Relaxed structures from a DFT study of these cases:
- atomic Cl on the Ni/Si-terminated NiSi(010) surface; axes b < a < c, 1.7 Cl atoms/nm²
- subsurface interstitial Cl under the Ni/Si-terminated NiSi(010) surface; axes b < a < c, 1.7 Cl atoms/nm²

They can include metastable forms, forms that only their symmetry keeps from distorting, and reference structures, such as a clean host or a free molecule. Many lattices were held, and may come from another functional. Learned potentials proposed many of the starting structures, and made any amorphous part.

A slab (1 Cl, 28 Ni and 28 Si atoms), relaxed in rev-vdW-DF2 with the first 16 atoms held:
57
Lattice="7.6088 0 0 -0.6272 7.5829 0 0 0 23.6" pbc="T T F"
Ni 6.301 1.15 5.5
Ni 0.941 2.583 5.5
Si 3.208 2.787 5.5
Si 6.317 3.427 5.5
Ni 2.183 4.942 5.5
Ni 4.431 6.374 5.5
Si 6.699 6.578 5.5
Si 2.199 7.218 5.5
Si 4.782 0.365 7.181
Si 0.283 1.005 7.181
Ni 2.55 1.209 7.181
Ni 4.799 2.641 7.181
Si 0.664 4.156 7.181
Si 3.774 4.796 7.181
Ni 6.041 5 7.181
Ni 0.681 6.433 7.181
Si 3.192 2.796 8.828
Si 6.325 3.414 8.834
Si 6.688 6.581 8.839
Si 2.204 7.206 8.834
Ni 6.291 1.141 8.87
Ni 0.931 2.574 8.869
Ni 2.171 4.934 8.872
Ni 4.421 6.361 8.876
Si 4.754 0.371 10.515
Si 0.292 0.99 10.518
Ni 2.557 1.212 10.51
Ni 4.794 2.646 10.503
Si 0.651 4.16 10.529
Si 3.772 4.767 10.529
Ni 6.044 4.996 10.515
Ni 0.686 6.441 10.524
Ni 6.285 1.142 12.158
Ni 0.943 2.568 12.177
Si 3.208 2.773 12.209
Si 6.3 3.404 12.189
Ni 2.184 4.935 12.193
Ni 4.42 6.371 12.162
Si 6.68 6.59 12.176
Si 2.21 7.231 12.217
Si 0.303 0.977 13.838
Si 0.627 4.171 13.818
Ni 6.037 5.007 13.819
Ni 0.665 6.438 13.824
Si 4.797 0.373 13.874
Ni 2.579 1.199 13.933
Ni 4.779 2.649 13.898
Si 3.793 4.779 13.866
Ni 0.898 2.566 15.345
Ni 2.132 4.892 15.333
Ni 6.318 1.124 15.38
Si 6.404 3.404 15.445
Ni 4.412 6.337 15.399
Si 6.671 6.634 15.498
Si 2.256 7.128 15.479
Si 3.148 2.838 15.564
Cl 3.83 2.47 17.534

A slab (1 Cl, 28 Ni and 28 Si atoms), relaxed in rev-vdW-DF2 with the first 16 atoms held:
57
Lattice="7.6088 0 0 -0.6272 7.5829 0 0 0 23.6" pbc="T T F"
Ni 6.301 1.15 5.5
Ni 0.941 2.583 5.5
Si 3.208 2.787 5.5
Si 6.317 3.427 5.5
Ni 2.183 4.942 5.5
Ni 4.431 6.374 5.5
Si 6.699 6.578 5.5
Si 2.199 7.218 5.5
Si 4.782 0.365 7.181
Si 0.283 1.005 7.181
Ni 2.55 1.209 7.181
Ni 4.799 2.641 7.181
Si 0.664 4.156 7.181
Si 3.774 4.796 7.181
Ni 6.041 5 7.181
Ni 0.681 6.433 7.181
Si 3.188 2.803 8.838
Si 6.312 3.402 8.826
Si 6.69 6.589 8.825
Si 2.218 7.213 8.822
Ni 6.28 1.133 8.879
Ni 0.926 2.572 8.872
Ni 2.193 4.931 8.882
Ni 4.413 6.36 8.877
Si 0.303 0.954 10.519
Ni 2.543 1.218 10.524
Ni 4.718 2.619 10.547
Ni 6.063 5.016 10.454
Ni 0.742 6.437 10.477
Si 4.734 0.343 10.551
Si 0.736 4.163 10.555
Si 3.771 4.818 10.632
Si 6.406 3.26 11.858
Si 6.737 6.616 12.12
Ni 6.286 1.065 12.165
Ni 0.881 2.551 12.274
Si 3.166 2.745 12.325
Ni 2.174 4.957 12.304
Ni 4.375 6.466 12.25
Si 2.173 7.291 12.3
Cl 5.434 4.361 13.49
Ni 0.645 6.475 13.839
Si 4.771 0.664 13.964
Si 0.164 0.944 14.004
Si 0.72 4.117 13.976
Ni 2.472 1.279 14.059
Si 2.975 4.96 14.535
Ni 4.342 2.889 14.837
Ni 4.476 6.405 15.32
Ni 6.458 4.565 15.376
Ni 0.386 2.599 15.6
Si 2.319 7.15 15.629
Ni 6.227 0.936 15.676
Si 6.861 6.691 15.865
Ni 1.119 5.201 15.99
Si 2.494 3.028 16.073
Si 5.901 2.873 16.662

A slab (1 Cl, 28 Ni and 28 Si atoms), relaxed in rev-vdW-DF2 with the first 16 atoms held:
57
Lattice="7.6088 0 0 -0.6272 7.5829 0 0 0 23.6" pbc="T T F"
Ni 6.301 1.15 5.5
Ni 0.941 2.583 5.5
Si 3.208 2.787 5.5
Si 6.317 3.427 5.5
Ni 2.183 4.942 5.5
Ni 4.431 6.374 5.5
Si 6.699 6.578 5.5
Si 2.199 7.218 5.5
Si 4.782 0.365 7.181
Si 0.283 1.005 7.181
Ni 2.55 1.209 7.181
Ni 4.799 2.641 7.181
Si 0.664 4.156 7.181
Si 3.774 4.796 7.181
Ni 6.041 5 7.181
Ni 0.681 6.433 7.181
Si 3.188 2.791 8.834
Si 6.692 6.57 8.845
Si 2.204 7.193 8.832
Ni 6.286 1.146 8.856
Ni 0.921 2.579 8.887
Si 6.317 3.439 8.856
Ni 2.171 4.928 8.861
Ni 4.427 6.364 8.873
Si 4.76 0.356 10.538
Si 0.277 0.967 10.504
Ni 2.574 1.18 10.494
Ni 4.792 2.649 10.504
Si 0.647 4.173 10.547
Si 3.778 4.785 10.521
Ni 0.679 6.438 10.547
Ni 6.051 5.033 10.569
Ni 0.951 2.514 12.061
Ni 6.264 1.16 12.173
Si 3.231 2.762 12.217
Si 6.32 3.402 12.17
Ni 2.215 4.889 12.163
Ni 4.421 6.369 12.205
Si 2.151 7.174 12.226
Si 6.723 6.701 12.276
Ni 6.013 5.008 13.739
Ni 2.642 1.208 13.778
Si 4.831 0.347 13.946
Si 0.262 1.391 13.896
Ni 4.884 2.622 13.933
Si 3.762 4.76 13.88
Cl 0.609 4.64 14.14
Ni 0.435 6.855 14.219
Ni 4.552 6.307 15.489
Ni 6.756 2.285 15.734
Si 3.233 2.495 15.656
Si 2.36 7.049 15.674
Si 6.377 7.517 15.774
Si 5.236 4.058 15.92
Ni 1.396 1.12 15.961
Ni 2.845 4.692 16.059
Si 1.028 3.334 16.511

A slab (1 Cl, 28 Ni and 28 Si atoms), relaxed in rev-vdW-DF2 with the first 16 atoms held:
57
Lattice="7.6088 0 0 -0.6272 7.5829 0 0 0 23.6" pbc="T T F"
Ni 6.301 1.15 5.5
Ni 0.941 2.583 5.5
Si 3.208 2.787 5.5
Si 6.317 3.427 5.5
Ni 2.183 4.942 5.5
Ni 4.431 6.374 5.5
Si 6.699 6.578 5.5
Si 2.199 7.218 5.5
Si 4.782 0.365 7.181
Si 0.283 1.005 7.181
Ni 2.55 1.209 7.181
Ni 4.799 2.641 7.181
Si 0.664 4.156 7.181
Si 3.774 4.796 7.181
Ni 6.041 5 7.181
Ni 0.681 6.433 7.181
Ni 0.958 2.545 8.814
Si 6.338 3.353 8.811
Si 2.192 7.223 8.825
Ni 6.261 1.103 8.932
Si 3.229 2.799 8.859
Ni 2.202 4.932 8.857
Ni 4.408 6.38 8.905
Si 6.695 6.584 8.869
Ni 6.113 4.894 10.401
Ni 2.5 1.273 10.528
Si 0.745 4.075 10.503
Ni 0.754 6.418 10.498
Si 4.596 0.378 10.569
Si 0.276 1.113 10.56
Ni 4.796 2.659 10.605
Si 3.77 4.817 10.57
Cl 5.909 6.816 12.124
Ni 0.967 2.596 12.345
Si 3.25 2.731 12.35
Si 6.223 3.533 12.348
Ni 2.17 4.804 12.307
Ni 6.381 1.358 12.358
Ni 3.846 6.459 12.404
Si 1.847 7.361 12.369
Si 0.016 5.504 12.528
Si 4.641 0.44 14.092
Si 0.281 1.09 14.142
Ni 2.517 1.277 14.12
Ni 4.814 2.694 14.075
Si 3.819 4.795 14.111
Si 0.939 4.015 14.328
Ni 6.228 4.85 14.353
Ni 0.749 6.471 14.413
Ni 6.2 1.083 15.623
Ni 4.41 6.393 15.591
Ni 2.347 4.921 15.814
Si 6.624 6.685 15.787
Ni 1.028 2.407 15.875
Si 3.303 2.8 15.88
Si 6.514 3.259 15.862
Si 2.33 7.31 15.921

A slab (1 Cl, 28 Ni and 28 Si atoms), relaxed in rev-vdW-DF2 with the first 16 atoms held:
57
Lattice="7.6088 0 0 -0.6272 7.5829 0 0 0 23.6" pbc="T T F"
Ni 6.301 1.15 5.5
Ni 0.941 2.583 5.5
Si 3.208 2.787 5.5
Si 6.317 3.427 5.5
Ni 2.183 4.942 5.5
Ni 4.431 6.374 5.5
Si 6.699 6.578 5.5
Si 2.199 7.218 5.5
Si 4.782 0.365 7.181
Si 0.283 1.005 7.181
Ni 2.55 1.209 7.181
Ni 4.799 2.641 7.181
Si 0.664 4.156 7.181
Si 3.774 4.796 7.181
Ni 6.041 5 7.181
Ni 0.681 6.433 7.181
Si 3.193 2.773 8.849
Si 6.322 3.413 8.838
Si 6.677 6.582 8.827
Ni 6.294 1.143 8.856
Ni 0.927 2.576 8.864
Ni 2.174 4.929 8.895
Ni 4.412 6.352 8.882
Si 2.194 7.228 8.862
Si 4.791 0.39 10.488
Si 0.279 1.015 10.54
Ni 2.57 1.27 10.545
Ni 4.796 2.647 10.538
Ni 6.03 4.98 10.496
Ni 0.629 6.442 10.463
Si 0.653 4.14 10.554
Si 3.765 4.741 10.569
Ni 6.26 1.114 12.191
Ni 0.932 2.567 12.234
Si 6.333 3.375 12.193
Ni 4.469 6.406 12.174
Si 6.668 6.495 12.207
Si 3.215 2.768 12.331
Ni 2.222 4.886 12.257
Cl 2.009 7.195 12.363
Si 3.929 4.892 13.818
Si 4.893 0.367 13.945
Si 0.27 0.979 13.875
Ni 6.21 4.843 13.867
Ni 0.547 6.365 13.935
Ni 4.755 2.69 14.066
Si 0.869 4.061 14.11
Ni 2.51 5.685 15.407
Ni 3.455 1.028 15.622
Ni 6.268 1.022 15.588
Ni 1.046 2.273 15.59
Si 6.458 6.407 15.649
Si 3.059 3.323 15.713
Si 6.549 3.285 15.663
Si 0.887 7.548 15.922
Ni 4.834 4.783 15.963
Si 4.166 6.964 16.455
